Relaxed surfaces of HfNi3 (Pm-3m)

Miller indices refer to the conventional cell with roughly a = 3.7 Å. A slab's termination, or an adsorbate's site, needn't be the most stable one. Unless it was free, the lattice is the bulk crystal's, which may come from another functional.

A (111) slab (7 Hf and 21 Ni atoms), relaxed in r2SCAN:
28
Lattice="5.2253 0 0 2.6126 4.5252 0 0 0 27.7992" pbc="T T F"
Hf 0 0 7.503
Ni 2.613 0.015 7.588
Ni 1.32 2.255 7.588
Ni 3.906 2.255 7.588
Hf 5.225 3.017 9.598
Ni 1.287 0.743 9.655
Ni 3.939 0.743 9.655
Ni 2.613 3.04 9.655
Hf 2.613 1.508 11.762
Ni 5.225 1.512 11.781
Ni 3.922 3.769 11.781
Ni 6.528 3.769 11.781
Hf 0 0 13.9
Ni 2.613 0 13.9
Ni 1.306 2.263 13.9
Ni 3.919 2.263 13.9
Ni 1.309 0.756 16.018
Ni 3.916 0.756 16.018
Ni 2.613 3.013 16.018
Hf 5.225 3.017 16.037
Ni 5.225 1.486 18.144
Ni 3.899 3.782 18.144
Ni 6.551 3.782 18.144
Hf 2.613 1.508 18.201
Ni 3.932 2.27 20.211
Ni 6.518 2.27 20.211
Ni 5.225 4.51 20.211
Hf 0 0 20.296

A (100) slab (4 Hf and 12 Ni atoms), relaxed in r2SCAN with the first 8 atoms held:
16
Lattice="3.6948 0 0 0 3.6948 0 0 0 27.9318" pbc="T T F"
Hf 0 0 11.195
Ni 1.847 1.847 11.195
Ni 1.847 0 13.042
Ni 0 1.847 13.042
Hf 0 0 14.89
Ni 1.847 1.847 14.89
Ni 1.847 0 16.737
Ni 0 1.847 16.737
Hf 0 0 7.408
Ni 1.847 1.847 7.741
Ni 1.847 0 9.343
Ni 0 1.847 9.343
Hf 0 0 18.63
Ni 1.847 1.847 18.612
Ni 1.847 0 20.363
Ni 0 1.847 20.363

A (211) slab (14 Hf and 42 Ni atoms), relaxed in r2SCAN:
56
Lattice="5.2253 0 0 0 12.7992 0 0 0 25.5588" pbc="T T F"
Hf 0 12.786 7.639
Ni 2.613 0.283 7.864
Ni 1.253 2.189 8.318
Ni 3.972 2.189 8.318
Ni 1.296 8.53 8.419
Ni 3.93 8.53 8.419
Hf 2.613 10.656 8.893
Hf 2.613 4.316 8.989
Ni 0 10.685 9.033
Ni 0 4.286 9.082
Ni 1.295 6.391 9.754
Ni 3.931 6.391 9.754
Ni 1.271 12.739 9.826
Ni 3.955 12.739 9.826
Hf 0 2.148 10.501
Ni 2.613 2.139 10.498
Hf 0 8.543 10.543
Ni 2.613 8.556 10.521
Ni 1.332 4.265 11.254
Ni 3.893 4.265 11.254
Ni 1.329 10.672 11.28
Ni 3.896 10.672 11.28
Ni 0 6.388 12.026
Hf 2.613 6.414 11.971
Hf 2.613 0.001 12.063
Ni 0 12.798 12.056
Ni 1.306 2.133 12.779
Ni 3.919 2.133 12.779
Ni 1.306 8.533 12.779
Ni 3.919 8.533 12.779
Hf 0 4.266 13.495
Ni 2.613 4.268 13.503
Ni 2.613 10.678 13.533
Hf 0 10.651 13.587
Ni 1.281 0.001 14.304
Ni 3.945 0.001 14.304
Ni 1.284 6.393 14.278
Ni 3.941 6.393 14.278
Ni 0 8.51 15.038
Hf 2.613 8.523 15.016
Ni 0 2.127 15.06
Hf 2.613 2.118 15.057
Ni 1.342 4.326 15.733
Ni 3.883 4.326 15.733
Ni 1.318 10.675 15.805
Ni 3.907 10.675 15.805
Ni 2.613 6.38 16.525
Ni 2.613 12.779 16.476
Hf 0 12.75 16.57
Hf 0 6.409 16.666
Ni 1.317 8.535 17.14
Ni 3.908 8.535 17.14
Ni 1.359 2.078 17.241
Ni 3.866 2.078 17.241
Ni 0 3.984 17.695
Hf 2.613 4.279 17.92

A (110) slab (12 Hf and 36 Ni atoms), relaxed in r2SCAN:
48
Lattice="5.2253 0 0 0 7.3896 0 0 0 30.6758" pbc="T T F"
Ni 1.378 5.542 7.72
Ni 3.847 5.542 7.72
Hf 0 3.723 8.805
Hf 0 7.361 8.805
Ni 2.613 3.701 8.909
Ni 2.613 7.384 8.909
Ni 1.293 1.847 10.076
Ni 3.932 1.847 10.076
Ni 1.274 5.542 10.164
Ni 3.951 5.542 10.164
Ni 0 0.02 11.411
Hf 2.613 0.013 11.41
Ni 0 3.675 11.411
Hf 2.613 3.682 11.41
Ni 1.308 1.847 12.738
Ni 3.917 1.847 12.738
Ni 1.31 5.542 12.739
Ni 3.915 5.542 12.739
Hf 0 3.697 14.026
Ni 2.613 3.696 14.037
Hf 0 7.387 14.026
Ni 2.613 7.389 14.037
Ni 1.307 1.847 15.337
Ni 3.919 1.847 15.337
Ni 1.306 5.542 15.339
Ni 3.919 5.542 15.339
Ni 0 0.001 16.639
Hf 2.613 0.002 16.65
Ni 0 3.694 16.639
Hf 2.613 3.693 16.65
Ni 1.302 1.847 17.937
Ni 3.923 1.847 17.937
Ni 1.305 5.542 17.938
Ni 3.921 5.542 17.938
Hf 0 3.707 19.266
Ni 2.613 3.715 19.265
Hf 0 7.377 19.266
Ni 2.613 7.37 19.265
Ni 1.338 1.847 20.511
Ni 3.887 1.847 20.511
Ni 1.32 5.542 20.599
Ni 3.906 5.542 20.599
Ni 0 0.006 21.766
Ni 0 3.689 21.766
Hf 2.613 0.029 21.871
Hf 2.613 3.666 21.871
Ni 1.235 1.847 22.956
Ni 3.991 1.847 22.956
